Relaxed surfaces of FeCoSi2 (R3)

Miller indices refer to the conventional cell with roughly a = 6.2 Å, c = 15.3 Å. A slab's termination, or an adsorbate's site, needn't be the most stable one. Unless it was free, the lattice is the bulk crystal's, which may come from another functional.

A (2-1-16) slab (24 Co, 24 Fe and 48 Si atoms, net moment 39.6 μB), relaxed in r2SCAN with the first 32 atoms held:
96
Lattice="8.8145 0 0 4.411 9.8516 0 0 0 24.6395" pbc="T T F"
Co 3.772 2.132 11.049
Si 7.322 6.947 11.049
Si 11.699 6.948 11.013
Fe 8.216 2.133 11.081
Co 2.835 4.628 11.182
Fe 7.212 4.667 11.178
Si 8.104 9.532 11.314
Si 12.548 9.549 11.264
Si 1.499 1.275 11.389
Si 5.922 1.317 11.402
Co 4.999 6.174 11.535
Fe 9.453 6.195 11.473
Fe 5.994 8.685 11.608
Co 10.415 8.728 11.628
Si 5.119 3.869 11.654
Si 9.494 3.904 11.655
Si 2.911 3.006 13.02
Si 7.288 3.006 12.985
Co 3.772 8.042 13.021
Fe 2.802 0.726 13.149
Fe 8.216 8.043 13.053
Co 7.238 0.686 13.153
Si 8.137 5.607 13.236
Si 3.693 5.591 13.285
Fe 5.042 2.254 13.444
Si 5.922 7.227 13.374
Si 10.313 7.185 13.361
Co 9.402 2.233 13.507
Fe 10.397 4.744 13.58
Co 6.004 4.786 13.6
Si 5.119 9.779 13.625
Si 9.494 9.814 13.626
Fe 3.766 0.038 7.106
Si 2.798 4.993 7.075
Si 7.301 4.95 7.096
Co 8.188 0.061 7.231
Fe 2.887 2.631 7.172
Si 3.903 7.529 7.184
Si 8.087 7.551 7.308
Co 7.263 2.686 7.372
Si 5.928 9.151 7.384
Si 10.382 9.256 7.36
Si 5.192 1.805 7.481
Si 9.457 1.921 7.602
Fe 5 4.147 7.592
Co 9.427 4.219 7.595
Fe 10.427 6.842 7.643
Co 6.022 6.724 7.754
Si 2.875 1.016 8.994
Si 7.312 1.054 9.064
Fe 3.791 6.076 9.079
Co 8.224 6.084 9.088
Fe 11.635 8.547 9.167
Co 7.245 8.561 9.249
Si 3.695 3.626 9.331
Si 8.132 3.616 9.322
Si 10.342 5.222 9.396
Fe 0.634 0.278 9.525
Si 5.932 5.256 9.451
Co 5.016 0.302 9.555
Fe 5.947 2.809 9.609
Co 1.597 2.79 9.652
Si 5.101 7.847 9.659
Si 9.487 7.867 9.667
Fe 3.774 4.131 15.044
Co 8.161 4.094 15.003
Si 7.298 8.909 14.978
Si 11.695 8.879 15.006
Co 7.216 6.605 15.125
Fe 11.615 6.59 15.144
Si 3.739 1.666 15.192
Si 8.17 1.647 15.315
Si 1.505 3.277 15.309
Si 5.941 3.261 15.352
Co 9.413 8.154 15.414
Co 1.596 0.832 15.549
Fe 5.03 8.183 15.535
Fe 6.06 0.824 15.576
Si 9.47 5.841 15.594
Si 5.079 5.854 15.623
Co 3.847 0.186 16.878
Co 2.787 2.715 17.016
Si 7.197 5.058 17.097
Fe 12.691 9.829 17.087
Fe 7.317 2.685 17.188
Si 2.87 5.002 17.217
Co 5.032 4.226 17.282
Si 3.586 7.468 17.277
Si 8.129 7.65 17.313
Si 10.301 9.149 17.342
Fe 9.355 4.175 17.419
Si 5.05 1.97 17.534
Co 10.281 6.802 17.454
Fe 5.892 6.985 17.478
Si 6.214 9.365 17.471
Si 9.568 1.85 17.649

A (12-32) slab (24 Co, 24 Fe and 48 Si atoms, net moment 41.9 μB), relaxed in r2SCAN with the first 32 atoms held:
96
Lattice="8.8145 0 0 -4.4184 9.8582 0 0 0 24.641" pbc="T T F"
Si 0.67 3.039 11.027
Si 5.114 2.99 11.011
Fe -2.816 8.064 11.043
Co 1.561 8.037 11.072
Co 0.632 0.73 11.178
Fe 5.002 0.705 11.158
Si 1.485 5.593 11.267
Si 5.923 5.622 11.288
Si -0.723 7.204 11.396
Si 3.716 7.225 11.368
Fe 7.224 2.246 11.511
Co 2.803 2.255 11.465
Co 3.808 4.74 11.594
Fe -0.646 4.802 11.614
Si 2.877 9.817 11.619
Si -1.514 9.802 11.66
Fe 1.595 4.122 13.014
Co 5.972 4.095 13.043
Si -3.708 8.906 12.981
Si 0.663 8.955 12.997
Co 0.624 6.646 13.149
Fe 4.994 6.621 13.129
Si 5.896 1.651 13.237
Si 1.519 1.679 13.258
Si -0.687 3.282 13.338
Si 3.688 3.262 13.366
Co 2.796 8.171 13.435
Fe -1.598 8.162 13.482
Co 8.219 0.798 13.564
Fe 3.765 0.86 13.585
Si -1.526 5.874 13.589
Si 2.897 5.86 13.63
Si 5.089 0.994 7.022
Si 0.558 1.081 7.05
Si 1.449 3.449 7.193
Si 6.022 3.761 7.242
Si 3.969 5.506 7.224
Fe 1.676 5.845 7.239
Co 6.095 6.062 7.216
Fe -3.703 8.579 7.173
Si -0.644 5.16 7.311
Co 0.665 8.622 7.375
Fe 2.766 0.256 7.502
Si -1.396 7.808 7.509
Co 7.218 0.3 7.572
Fe 3.831 2.816 7.64
Si 2.845 7.891 7.557
Co -0.683 2.811 7.756
Fe 5.935 2.165 9.014
Si 0.635 7.006 9.022
Si 5.157 6.994 9.038
Co 1.569 2.133 9.118
Fe 0.652 4.648 9.168
Co 5.024 4.697 9.215
Si -2.908 9.561 9.319
Si 1.511 9.561 9.311
Si 3.689 1.262 9.4
Si 8.092 1.279 9.432
Co -1.557 6.195 9.52
Fe 2.816 6.192 9.47
Si 2.925 3.874 9.63
Co -0.653 8.728 9.645
Fe 3.779 8.695 9.606
Si -1.528 3.894 9.674
Co 1.551 0.155 14.981
Si 0.68 4.96 14.984
Si 5.083 4.96 14.962
Fe 6.007 0.162 15.079
Fe 0.567 2.676 15.127
Co 5.028 2.675 15.104
Si -2.89 7.586 15.235
Si 1.536 7.567 15.203
Si -0.691 9.204 15.328
Si 3.733 9.153 15.302
Fe 2.83 4.249 15.433
Co -1.615 4.276 15.444
Co -0.611 6.768 15.535
Si 2.838 1.926 15.566
Si 7.275 1.962 15.577
Fe 3.831 6.694 15.562
Co 1.606 6.097 16.892
Si 0.7 1.065 17.041
Co -3.826 8.632 17.042
Fe 6.035 6 17.051
Fe 0.685 8.627 17.148
Si 4.984 1.132 17.18
Si 5.797 3.598 17.238
Co 2.826 0.286 17.257
Si 1.474 3.701 17.269
Fe 7.179 0.231 17.402
Co 3.656 2.901 17.405
Si 3.715 5.227 17.438
Si -0.494 5.361 17.371
Fe -0.751 2.901 17.543
Si -1.58 7.901 17.54
Si 2.97 7.732 17.628

A (01-12) slab (12 Co, 12 Fe and 24 Si atoms, net moment 16.8 μB), relaxed in r2SCAN with the first 16 atoms held:
48
Lattice="6.2354 0 0 0 6.2301 0 0 0 26.1557" pbc="T T F"
Co 3.808 1.536 11.507
Fe 0.706 4.687 11.477
Si 1.55 0.579 11.586
Si 4.702 3.684 11.555
Si 5.288 0 12.403
Si 2.118 3.115 12.367
Co 3.145 5.357 12.445
Fe 6.232 2.253 12.482
Fe 0.913 0 13.717
Co 3.965 3.115 13.671
Si 3.123 0.966 13.791
Si 0.015 4.114 13.76
Si 5.672 1.537 14.58
Si 2.555 4.696 14.596
Co 1.568 2.452 14.678
Fe 4.691 5.52 14.665
Si 1.523 0.615 7.147
Fe 3.805 1.594 7.102
Si 4.786 3.815 7.176
Co 0.703 4.684 7.256
Si 5.355 6.203 7.808
Si 2.158 3.114 7.896
Co 0.022 2.195 8.039
Fe 3.167 5.421 8.011
Co 0.872 0.013 9.332
Fe 4.001 3.098 9.282
Si 3.096 0.961 9.406
Si 6.223 4.072 9.38
Si 2.543 4.651 10.144
Si 5.656 1.575 10.166
Fe 1.563 2.417 10.26
Co 4.675 5.555 10.273
Fe 3.829 1.57 15.895
Co 0.688 4.656 15.911
Si 1.597 0.581 15.978
Si 4.686 3.687 15.99
Si 5.27 0.009 16.779
Co 0.015 2.244 16.84
Si 2.164 3.125 16.796
Fe 3.12 5.331 16.841
Co 0.937 6.219 18.08
Fe 3.983 3.101 18.154
Si 3.188 0.897 18.297
Si 0.037 4.059 18.316
Co 4.696 5.548 18.914
Si 5.626 1.455 18.969
Si 2.498 4.726 19.013
Fe 1.574 2.423 19.057

A (10-14) slab (16 Co, 16 Fe and 32 Si atoms, net moment 25.6 μB), relaxed in r2SCAN with the first 28 atoms held:
64
Lattice="6.2301 0 0 0 8.8145 0 0 0 26.2296" pbc="T T F"
Co 3.778 1.6 10.793
Si 5.662 2.884 10.773
Fe 3.825 5.994 10.787
Si 5.651 7.322 10.807
Fe 0 0.638 11.447
Co 0 4.999 11.512
Co 1.579 2.835 11.667
Fe 1.543 7.212 11.65
Si 2.116 0.68 12.344
Co 3.988 3.772 12.33
Si 2.149 5.119 12.355
Fe 3.977 8.216 12.361
Si 4.694 1.499 12.924
Si 4.65 5.922 12.924
Si 0 8.137 13.305
Si 0 3.693 13.357
Fe 0.71 1.583 13.905
Si 2.536 2.911 13.924
Co 0.663 6.004 13.911
Si 2.547 7.288 13.89
Co 3.115 0.588 14.63
Fe 3.115 5.042 14.564
Fe 4.658 2.802 14.768
Co 4.694 7.238 14.784
Co 0.873 8.175 15.448
Si 5.264 0.708 15.472
Fe 0.862 3.805 15.479
Si 5.231 5.083 15.462
Si 0.539 3.94 6.956
Si 0.001 8.069 7.089
Fe 0.612 1.569 7.567
Si 2.621 2.738 7.612
Si 2.572 7.346 7.677
Co 0.767 6.043 7.774
Fe 3.11 4.955 8.312
Co 3.07 0.635 8.402
Fe 4.852 2.839 8.397
Co 4.665 7.261 8.55
Si 5.203 0.643 9.144
Si 5.292 5.173 9.112
Fe 0.874 3.761 9.249
Co 0.879 8.232 9.254
Si 1.571 1.514 9.827
Si 1.556 5.93 9.852
Si 3.133 3.723 10.198
Si 3.125 8.11 10.218
Si 1.533 1.511 16.039
Si 1.545 5.907 16.056
Si 3.094 3.709 16.406
Si 3.15 8.168 16.455
Co 3.794 1.574 16.963
Fe 3.74 6.022 17.007
Si 5.666 2.909 17.121
Si 5.707 7.211 17.083
Co 0.007 5.043 17.707
Fe 6.218 0.556 17.811
Co 1.581 2.757 17.863
Fe 1.68 7.282 17.974
Co 3.988 3.782 18.466
Si 2.093 4.946 18.534
Fe 4.114 8.188 18.594
Si 2.192 0.723 18.672
Si 4.647 5.875 19.148
Si 4.478 1.678 19.185

A (11-20) slab (16 Co, 16 Fe and 32 Si atoms, net moment 20 μB), relaxed in r2SCAN with the first 28 atoms held:
64
Lattice="6.2354 0 0 0.0105 8.8145 0 0 0 26.2136" pbc="T T F"
Co 3.954 0.591 10.764
Si 2.165 3.731 10.764
Fe 4.025 5.044 10.764
Si 2.118 8.101 10.764
Co 1.557 1.598 11.428
Fe 1.568 5.992 11.475
Co 0.022 3.772 11.638
Fe 6.232 8.216 11.627
Si 5.661 1.499 12.343
Fe 3.819 2.804 12.307
Si 5.667 5.923 12.299
Co 3.808 7.241 12.343
Si 3.112 0.711 12.913
Si 3.128 5.087 12.88
Si 1.579 2.882 13.311
Si 1.55 7.32 13.3
Fe 0.902 0.637 13.88
Si 5.23 3.694 13.88
Co 0.842 4.998 13.88
Si 5.288 8.138 13.88
Co 4.68 6.006 14.543
Fe 4.68 1.585 14.59
Fe 3.109 3.809 14.742
Co 3.145 8.179 14.753
Si 2.544 1.516 15.414
Fe 0.706 7.212 15.422
Co 0.685 2.834 15.458
Si 2.549 5.907 15.458
Si 1.385 2.882 7.078
Si 1.481 7.234 7.106
Fe 0.849 0.622 7.625
Si 5.346 3.848 7.633
Si 5.226 8.102 7.643
Co 0.957 5.074 7.726
Fe 4.656 1.643 8.288
Co 4.736 5.99 8.349
Fe 3.16 3.742 8.42
Co 3.12 8.168 8.536
Si 2.504 1.458 9.112
Si 2.587 5.948 9.115
Co 0.685 2.835 9.285
Fe 0.668 7.231 9.25
Si 6.219 0.689 9.78
Si 0.014 5.111 9.8
Si 4.694 2.895 10.203
Si 4.67 7.297 10.18
Si 0.04 0.69 16.016
Si 6.208 5.08 16.006
Si 4.67 2.912 16.409
Si 4.655 7.266 16.398
Co 4.072 0.622 16.916
Fe 3.984 5.028 16.94
Si 2.128 3.717 17.124
Si 2.196 8.199 17.105
Co 1.627 1.558 17.663
Fe 1.495 6.055 17.73
Co 6.213 3.821 17.837
Fe 6.23 8.162 17.908
Si 5.746 1.605 18.514
Co 3.794 7.251 18.466
Fe 3.83 2.854 18.585
Si 5.562 5.863 18.61
Si 3.338 0.625 19.095
Si 3.173 5.111 19.117

A (0001) slab (12 Co, 12 Fe and 24 Si atoms, net moment 21.5 μB), relaxed in r2SCAN with the first 18 atoms held:
48
Lattice="6.2301 0 0 -3.1151 5.3955 0 0 0 29.2145" pbc="T T F"
Fe 3.115 1.798 11.958
Si 0 3.597 12.163
Co 0.663 1.391 13.047
Co -2.242 4.126 13.047
Co 1.579 5.274 13.047
Si 2.547 0.355 13.806
Si 4.65 2.028 13.806
Si 2.149 3.013 13.806
Co 0 3.597 14.424
Si 0 0 14.774
Fe 3.977 0.481 15.591
Fe 1.543 1.711 15.591
Fe 3.825 3.204 15.591
Si -0.579 2.109 16.343
Si 1.579 3.839 16.343
Si -0.999 4.843 16.343
Fe 0 0 17.051
Si 3.115 1.798 17.257
Si 0 0 7.128
Co 4.015 0.565 8.044
Co 1.597 1.636 8.044
Co 3.734 3.194 8.044
Si -0.555 2.117 8.471
Si 1.559 3.856 8.471
Si -1.004 4.818 8.471
Co 0 0 9.463
Si 3.115 1.798 9.698
Fe 0.825 2.327 10.435
Fe -1.512 3.517 10.435
Fe 0.687 4.946 10.435
Si 1.569 0.251 11.218
Si 5.228 1.234 11.218
Si 2.548 3.911 11.218
Co 0.871 2.31 18.144
Co -1.55 3.486 18.144
Co 0.679 4.995 18.144
Si 1.555 0.241 18.902
Si 5.244 1.226 18.902
Si 2.547 3.928 18.902
Co 3.115 1.798 19.544
Si 0 3.597 19.785
Fe 0.623 1.372 20.779
Fe -2.238 4.17 20.779
Fe 1.615 5.249 20.779
Si 2.574 0.436 21.553
Si 4.566 2.011 21.553
Si 2.206 2.948 21.553
Fe 0 3.597 21.938

A (10-11) slab (12 Co, 12 Fe and 24 Si atoms, net moment 20.7 μB), relaxed in r2SCAN with the first 18 atoms held:
48
Lattice="6.2354 0 0 -3.123 5.397 0 0 0 29.147" pbc="T T F"
Co 4.67 2.676 11.902
Si 1.54 0.886 12.158
Co 3.797 0.398 12.985
Co 0.831 3.117 13.025
Fe 3.099 4.585 13.007
Si -0.579 1.449 13.782
Si 3.117 2.467 13.789
Si -1.015 4.182 13.778
Fe 1.557 0.917 14.415
Si 1.568 4.516 14.71
Fe 4.015 1.281 15.542
Co 0.012 2.824 15.563
Fe 3.808 4 15.575
Si -0.011 0.663 16.288
Si 2.154 2.354 16.3
Si -0.585 5.087 16.299
Co 1.547 4.477 16.989
Si 4.652 2.687 17.245
Si 1.629 4.576 7.006
Co 4.136 1.307 7.955
Co 3.853 3.965 7.964
Si 2.201 2.371 8.12
Fe 0.023 2.929 8.055
Si 0.073 0.655 8.342
Si -0.553 5.19 8.427
Fe 1.547 4.448 9.377
Si 4.587 2.693 9.65
Co 3.113 0.981 10.449
Fe 0.702 2.188 10.36
Fe -2.327 4.958 10.409
Si 5.228 0.551 11.222
Si 2.532 3.242 11.235
Si -0.049 4.26 11.2
Fe 3.107 0.982 18.108
Co 0.683 2.208 18.073
Co -2.285 4.913 18.095
Si 5.234 0.585 18.884
Si 2.546 3.245 18.875
Si -0.028 4.264 18.878
Fe -1.557 2.711 19.51
Si 1.543 0.919 19.752
Co 3.062 4.631 20.63
Fe 0.88 3.176 20.712
Fe 3.816 0.375 20.755
Si -0.518 1.455 21.375
Si 3.085 2.502 21.425
Si -1.048 4.17 21.437
Co 1.602 0.889 21.88

A (21-31) slab (24 Co, 24 Fe and 48 Si atoms, net moment 36.8 μB), relaxed in r2SCAN with the first 39 atoms held:
96
Lattice="6.2354 0 0 3.1335 13.5837 0 0 0 26.6174" pbc="T T F"
Si 5.667 4.699 11.088
Si 8.411 11.496 11.113
Co 7.803 9.269 11.269
Si 1.579 1.507 11.376
Co 3.808 5.972 11.433
Fe 4.036 12.775 11.414
Si 3.128 3.752 11.462
Co 6.268 11.336 11.972
Si 5.23 2.167 12.115
Si 5.672 8.963 12.138
Fe 7.814 13.534 12.323
Co 0.842 3.436 12.414
Si 1.55 5.829 12.383
Fe 3.829 10.241 12.402
Si 3.123 8.065 12.512
Fe 3.109 2.081 12.981
Si 5.288 6.492 13.134
Si 5.678 13.278 13.109
Co 4.68 4.265 13.291
Fe 7.148 7.771 13.435
Si 7.825 10.087 13.397
Co 0.685 0.967 13.455
Si 3.138 12.331 13.483
Co 3.145 6.332 13.994
Si 5.241 10.746 14.136
Si 2.549 3.959 14.159
Fe 4.691 8.53 14.344
Si 4.663 0.825 14.404
Fe 6.942 5.237 14.423
Co 7.088 12.016 14.435
Si 6.235 3.061 14.533
Fe 3.12 10.661 15.002
Si 2.555 8.274 15.131
Si 2.165 1.488 15.155
Co 4.691 12.844 15.312
Si 4.702 5.083 15.418
Fe 4.025 2.767 15.457
Si 6.251 7.327 15.505
Co 6.931 9.547 15.476
Si 5.146 8.016 7.021
Si 7.697 11.542 7.328
Co 4.745 5.854 7.385
Fe 7.109 9.191 7.387
Co 3.092 7.798 8.002
Si 2.619 5.524 8.118
Si 5.372 12.312 8.063
Fe 6.906 6.74 8.232
Fe 4.655 10.063 8.227
Si 4.587 2.09 8.331
Si 6.174 4.513 8.46
Co 7.192 13.478 8.479
Fe 3.203 12.042 8.846
Si 2.519 9.722 9.026
Si 2.144 2.849 9.161
Co 1.605 0.658 9.274
Fe 3.97 4.112 9.284
Si 4.659 6.567 9.396
Si 6.203 8.811 9.492
Co 6.926 10.989 9.474
Co 6.242 2.78 9.893
Si 5.695 0.426 10.021
Si 2.121 7.197 10.08
Fe 1.57 4.969 10.286
Fe 3.811 1.671 10.439
Co 3.974 8.489 10.408
Si 4.71 10.832 10.381
Si 6.263 13.07 10.503
Fe 6.234 7.088 10.939
Co 6.23 1.351 16.045
Si 2.101 5.788 16.211
Si 8.776 12.535 16.161
Fe 1.619 3.505 16.303
Co 4.023 7.03 16.398
Si 4.672 9.389 16.41
Fe 3.838 0.258 16.537
Si 6.222 11.618 16.551
Fe 6.231 5.645 17.091
Si 5.7 3.34 17.325
Co 7.864 7.809 17.316
Si 8.381 10.007 17.303
Si 1.463 0.035 17.398
Co 3.787 4.61 17.427
Fe 3.992 11.317 17.403
Si 3.241 2.447 17.718
Co 6.227 9.925 17.999
Si 5.736 7.603 18.157
Si 5.354 0.904 18.431
Co 1.05 2.052 18.386
Si 1.607 4.426 18.437
Si 3.276 6.594 18.508
Fe 3.846 8.821 18.496
Fe 7.819 12.155 18.453
Fe 3.117 0.456 18.908
Si 5.592 11.747 19.221
Co 3.782 13.075 19.407
Si 3.254 10.823 19.57

A (20-25) slab (24 Co, 24 Fe and 48 Si atoms, net moment 38.9 μB), relaxed in r2SCAN with the first 39 atoms held:
96
Lattice="6.2301 0 0 -3.1151 13.588 0 0 0 26.6198" pbc="T T F"
Si 3.115 8.371 11.115
Fe 3.825 6.192 11.164
Si 1.535 10.641 11.204
Fe 0.862 13.003 11.183
Co 1.579 2.915 11.295
Si 2.116 0.662 11.46
Si -0.579 7.481 11.487
Co 0 5.057 11.641
Si 3.115 12.709 12.084
Si 4.694 1.327 12.212
Co 3.988 3.675 12.156
Co 3.778 10.494 12.184
Fe 1.543 7.18 12.283
Si 2.149 4.981 12.488
Si -0.568 11.748 12.459
Fe 0 9.407 12.599
Si 0 3.363 13.137
Fe 0.71 1.183 13.186
Si 4.65 5.632 13.227
Fe 3.977 7.994 13.205
Co 1.579 11.495 13.317
Si 2.536 2.472 13.51
Si 2.116 9.242 13.482
Co 3.115 0.049 13.664
Si 0 7.7 14.106
Co 0.663 5.485 14.206
Si -1.537 9.906 14.235
Co -2.242 12.255 14.178
Fe 4.658 2.172 14.306
Si 2.547 6.74 14.481
Si 2.149 13.56 14.511
Fe 3.115 4.399 14.622
Si 1.535 0.624 15.249
Fe 0.862 2.986 15.228
Fe 0.71 9.763 15.209
Si 0 11.942 15.16
Co 4.694 6.486 15.34
Si 5.231 4.233 15.505
Si 2.536 11.051 15.532
Si 0.363 5.042 7.018
Fe 0.577 2.622 7.165
Si 2.528 3.87 7.322
Co 3.065 1.664 7.66
Fe 4.781 3.642 8.125
Si 0.013 9.078 8.102
Si -1.634 11.368 8.121
Co 0.927 0.158 8.24
Co 0.739 6.948 8.229
Si 5.196 1.301 8.314
Si 2.569 8.208 8.44
Fe 3.128 5.78 8.569
Si 0.044 13.349 8.857
Fe 0.606 11.137 9.119
Si 1.557 2.107 9.211
Fe 0.888 4.418 9.199
Si -0.931 5.767 9.346
Co -1.558 7.933 9.301
Si 2.53 12.364 9.297
Co 3.103 10.096 9.571
Si 3.134 4.113 10.07
Co 3.83 1.929 10.161
Si 1.547 6.362 10.235
Co 0.888 8.709 10.204
Fe -1.512 12.201 10.293
Si -1.034 9.924 10.42
Si -0.557 3.163 10.454
Fe -0.025 0.753 10.55
Co 3.11 8.644 15.646
Si 3.106 2.68 16.096
Co 3.782 0.467 16.159
Co 0.861 7.233 16.209
Si 1.553 4.897 16.273
Fe -1.565 10.742 16.324
Si -0.967 8.543 16.487
Si 5.674 1.732 16.615
Fe 3.112 12.957 16.754
Fe 3.757 4.794 17.223
Si 3.137 7 17.167
Si 1.553 9.157 17.226
Co 1.598 1.47 17.324
Fe 0.832 11.627 17.342
Si -1 12.853 17.467
Si -0.537 5.924 17.578
Co 0.018 3.674 17.678
Co 3.98 2.262 18.126
Si 3.058 11.153 18.129
Si 4.562 0.071 18.284
Co 3.88 8.992 18.25
Fe 1.64 5.826 18.431
Si 2.115 3.447 18.469
Si -0.514 10.245 18.555
Fe 0.003 7.837 18.745
Co 1.561 9.89 19.215
Si 4.659 4.092 19.287
Fe 4.117 6.451 19.33
Si 2.279 7.847 19.582

A (11-23) slab (16 Co, 16 Fe and 32 Si atoms, net moment 26.8 μB), relaxed in r2SCAN with the first 25 atoms held:
64
Lattice="6.2354 0 0 -3.123 10.3323 0 0 0 24.4306" pbc="T T F"
Si -1.55 8.233 10.225
Co 3.09 9.914 10.382
Co 5.394 2.132 10.535
Co 2.428 7.334 10.562
Si 3.687 3.947 10.684
Si 0.948 9.106 10.717
Si 3.108 1.266 11.042
Co 1.555 3.161 11.164
Si 1.534 5.413 11.522
Fe 0.003 7.102 11.749
Fe -0.706 4.471 11.879
Fe -0.913 9.667 11.906
Si 0.568 1.097 12.046
Si 4.117 6.273 12.013
Si 3.113 8.824 12.385
Fe 4.668 0.381 12.46
Si 4.685 2.598 12.883
Co 3.09 4.279 13.04
Co 2.428 1.699 13.219
Co 2.271 6.829 13.192
Si 0.564 8.645 13.341
Si 0.948 3.471 13.375
Si -0.015 5.964 13.699
Co -1.568 7.859 13.821
Si -1.589 10.11 14.179
Si -0.041 9.497 7.001
Fe 1.846 1.162 7.271
Si 1.464 3.505 7.616
Co -0.058 5.177 7.87
Si -2.552 9.488 7.932
Co -0.617 2.63 8.022
Si 4.133 4.363 7.978
Co -0.946 7.714 8.032
Si 3.085 7.057 8.334
Co 1.545 8.813 8.512
Si 4.673 0.712 8.712
Fe 3.144 2.418 9.007
Fe 2.317 5.003 9.156
Fe -0.701 10.139 9.209
Si 0.659 6.747 9.291
Si 0.95 1.573 9.388
Si 0.014 4.116 9.754
Fe -1.582 6.004 9.788
Fe 0.006 1.471 14.381
Fe -0.883 4.032 14.547
Fe 2.448 9.158 14.604
Si 4.089 0.637 14.66
Si 3.693 5.805 14.663
Si 3.123 3.191 14.99
Fe 1.552 5.05 15.091
Si 1.422 7.226 15.601
Co -0.01 8.999 15.633
Co 2.214 1.274 15.877
Co -0.719 6.317 15.884
Si 0.576 2.986 16.061
Si -2.03 8.17 16.164
Co 4.649 2.234 16.347
Si 0.092 0.476 16.475
Si 4.837 4.418 16.972
Fe 2.219 8.795 17.035
Fe 3.106 6.072 17.072
Si 3.806 0.258 17.154
Fe 2.593 3.63 17.182
Si 0.9 5.337 17.341

A (10-17) slab (24 Co, 24 Fe and 48 Si atoms, net moment 36.5 μB), relaxed in r2SCAN with the first 36 atoms held:
96
Lattice="6.2301 0 0 -3.1151 13.5807 0 0 0 27.3706" pbc="T T F"
Co 1.579 2.603 11.692
Si 2.149 4.983 11.837
Si 2.536 11.774 11.848
Fe 0 0.414 11.982
Co 3.988 3.667 12.123
Si 0 8.139 12.07
Fe 0.71 10.477 12.134
Si 4.65 5.896 12.206
Fe -1.572 11.861 12.695
Si 2.116 0.661 12.846
Si 2.547 7.447 12.834
Si 0 3.826 13.141
Co 0.663 6.202 13.148
Co 3.115 9.675 13.068
Si 4.694 1.591 13.223
Fe 0.862 13.002 13.156
Co -1.536 7.604 13.716
Si 2.536 3.195 13.872
Si -0.966 9.985 13.861
Fe 3.115 5.416 14.006
Co 0.873 8.669 14.146
Si 3.115 13.141 14.093
Fe 0.71 1.898 14.158
Si 1.535 10.898 14.23
Fe 4.658 3.282 14.718
Si -0.999 5.662 14.87
Si -0.568 12.449 14.858
Co 3.115 1.096 15.092
Fe 0.862 4.422 15.179
Si 1.579 6.593 15.246
Si 3.115 8.827 15.164
Co -2.452 11.204 15.172
Co 1.579 12.606 15.739
Si 5.264 1.406 15.884
Si -0.579 8.197 15.895
Fe 0 10.417 16.029
Si 0.117 2.235 7.042
Si 2.473 1.575 7.794
Fe 3.161 3.81 7.975
Fe 0.669 0.283 8.106
Si 3.122 11.63 8.082
Fe 4.652 1.871 8.566
Si -0.562 11.075 8.807
Si 5.26 4.183 8.866
Co -0.038 13.277 9.043
Fe 0.901 3.014 9.088
Si 3.258 7.58 9.056
Si 1.671 5.137 9.192
Co 3.851 9.796 9.182
Co 1.546 11.191 9.683
Si 2.118 13.476 9.71
Si -0.533 6.801 9.883
Fe 3.879 5.536 10.002
Fe -0.032 9.031 9.978
Si 3.116 3.111 10.084
Si 1.534 0.879 10.199
Co -2.231 12.254 10.175
Fe 1.595 6.857 10.589
Si 2.154 9.237 10.692
Si -0.55 2.426 10.81
Co 3.808 1.2 11.118
Co 0.008 4.667 11.059
Si 0.009 12.397 11.102
Fe 4.005 7.983 11.188
Si -1.604 10.19 11.25
Si 3.083 4.541 16.099
Co 0.857 0.11 16.203
Si 1.534 2.326 16.249
Fe 3.799 6.922 16.232
Fe 1.594 8.274 16.782
Si 2.129 10.667 16.935
Si -0.567 3.928 16.977
Si 3.116 0.32 17.131
Co 3.802 2.581 17.145
Co 0.003 6.117 17.067
Fe 3.955 9.36 17.226
Si -1.579 11.602 17.295
Co 1.569 3.954 17.732
Si 2.069 6.28 18.023
Si 2.605 13.119 17.986
Co 3.945 5.054 18.078
Si 0.011 9.618 18.103
Fe -0.006 1.806 18.214
Fe 0.635 11.996 18.194
Si -1.526 7.141 18.437
Fe -1.433 13.408 18.844
Si 2.208 2.178 18.985
Co 0.632 7.735 19.062
Si 2.536 8.9 19.087
Co 3.115 11.149 19.089
Fe 4.146 0.848 19.282
Si 4.527 3.237 19.278
Co -1.5 9.064 19.615
Si -1.032 11.282 19.945
Co 0.864 10.16 20.098
Si 1.561 12.317 20.331

A (01-15) slab (16 Co, 16 Fe and 32 Si atoms, net moment 27.1 μB), relaxed in r2SCAN with the first 25 atoms held:
64
Lattice="6.2301 0 0 3.1151 10.3347 0 0 0 24.4506" pbc="T T F"
Si 4.65 8.24 10.221
Co 4.694 5.996 10.62
Si 3.115 4.101 10.677
Si 2.116 1.605 11.041
Si 2.547 6.784 11.045
Co 7.103 4.997 11.186
Fe 3.825 10.143 11.194
Fe 6.23 2.435 11.385
Si 4.694 0.732 11.535
Fe 7.773 8.844 11.93
Si 6.23 6.952 12.062
Si 5.264 4.402 12.395
Si 5.651 9.561 12.388
Co 3.778 2.617 12.534
Fe 3.977 7.773 12.536
Co 3.115 5.215 12.645
Si 1.535 3.545 12.88
Co 1.579 1.301 13.279
Si 3.115 9.741 13.337
Si 5.662 2.089 13.704
Si 8.346 7.245 13.7
Co 3.988 0.302 13.845
Fe 6.94 5.448 13.853
Fe 6.23 8.075 14.044
Si 4.694 6.372 14.194
Si 2.092 3.518 7.07
Si 8.627 8.842 7.122
Fe 7.278 6.918 7.25
Co 0.607 1.752 7.341
Si 4.667 2.589 7.495
Co 6.214 4.319 7.479
Si 6.174 8.886 7.959
Co 4.694 0.381 8.076
Si 2.542 1.074 8.254
Si 5.28 6.301 8.284
Fe 3.775 4.492 8.486
Co 4.014 9.684 8.512
Fe 3.079 7.075 8.617
Si 7.788 5.347 8.847
Fe 1.58 3.14 9.316
Si 6.252 1.289 9.442
Si 5.631 3.926 9.717
Si 8.372 9.085 9.718
Fe 3.942 2.14 9.867
Co 6.909 7.293 9.882
Co 6.225 9.921 10.028
Fe 4.665 4.095 14.631
Si 3.095 2.238 14.66
Si 5.267 10.024 15.034
Si 2.472 4.96 15.112
Co 3.784 8.295 15.133
Co 6.226 0.539 15.318
Fe 7.1 3.139 15.276
Si 7.821 9.177 15.61
Co 7.799 6.964 15.929
Si 6.217 5.189 16.068
Co 4.052 5.923 16.349
Si 5.301 2.433 16.401
Si 5.659 7.644 16.411
Fe 3.73 0.737 16.594
Fe 3.165 3.307 16.569
Si 1.529 1.606 16.856
Fe 4.595 9.627 17.261
Si 3.193 7.737 17.35
